Relaxed crystal structures

Sc5Sn3 (P63/mcm), relaxed in r2SCAN:
{"group": "P6_3/mcm", "cell": {"a": 8.424, "c": 6.095}, "sites": [["Sc", "4d", "1/3", "2/3", 0], ["Sc", "6g", 0.2372, 0, 0.25], ["Sn", "6g", 0.606, 0, 0.25]]}

Ti2Sn (P63/mmc), relaxed in r2SCAN:
{"group": "P6_3/mmc", "cell": {"a": 4.734, "c": 5.626}, "sites": [["Ti", "2a", 0, 0, 0], ["Ti", "2d", "1/3", "2/3", 0.75], ["Sn", "2c", "1/3", "2/3", 0.25]]}

YSn2 (Cmcm), relaxed in r2SCAN:
{"group": "Cmcm", "cell": {"a": 4.395, "b": 16.659, "c": 4.323}, "sites": [["Y", "4c", 0, 0.1009, 0.25], ["Sn", "4c", 0, 0.4395, 0.25], ["Sn", "4c", 0, 0.7486, 0.25]]}

YSn (Cmcm), relaxed in r2SCAN:
{"group": "Cmcm", "cell": {"a": 4.501, "b": 11.419, "c": 4.287}, "sites": [["Y", "4c", 0, 0.1347, 0.25], ["Sn", "4c", 0, 0.4069, 0.25]]}

Sc2Sn (P63/mmc), relaxed in r2SCAN:
{"group": "P6_3/mmc", "cell": {"a": 5.037, "c": 6.189}, "sites": [["Sc", "2a", 0, 0, 0], ["Sc", "2d", "1/3", "2/3", 0.75], ["Sn", "2c", "1/3", "2/3", 0.25]]}

Sc2Sn (I4/mmm), relaxed in r2SCAN:
{"group": "I4/mmm", "cell": {"a": 4.304, "c": 15.558}, "sites": [["Sc", "4c", 0, 0.5, 0], ["Sc", "4e", 0, 0, 0.3279], ["Sn", "4e", 0, 0, 0.1378]]}

Sc2Sn (P4/nmm), relaxed in r2SCAN:
{"group": "P4/nmm", "origin": 1, "cell": {"a": 4.274, "c": 7.826}, "sites": [["Sc", "2a", 0, 0, 0], ["Sc", "2c", 0, 0.5, 0.3404], ["Sn", "2c", 0, 0.5, 0.7224]]}

Sc2Sn (P-62m), relaxed in r2SCAN:
{"group": "P-62m", "cell": {"a": 7.715, "c": 4.21}, "sites": [["Sc", "3f", 0.2551, 0, 0], ["Sc", "3g", 0.59, 0, 0.5], ["Sn", "2c", "1/3", "2/3", 0], ["Sn", "1b", 0, 0, 0.5]]}

Sc2Sn (Pnma), relaxed in r2SCAN:
{"group": "Pnma", "cell": {"a": 7.454, "b": 4.345, "c": 8.96}, "sites": [["Sc", "4c", 0.8635, 0.25, 0.0605], ["Sc", "4c", 0.9567, 0.25, 0.6759], ["Sn", "4c", 0.2598, 0.25, 0.1297]]}
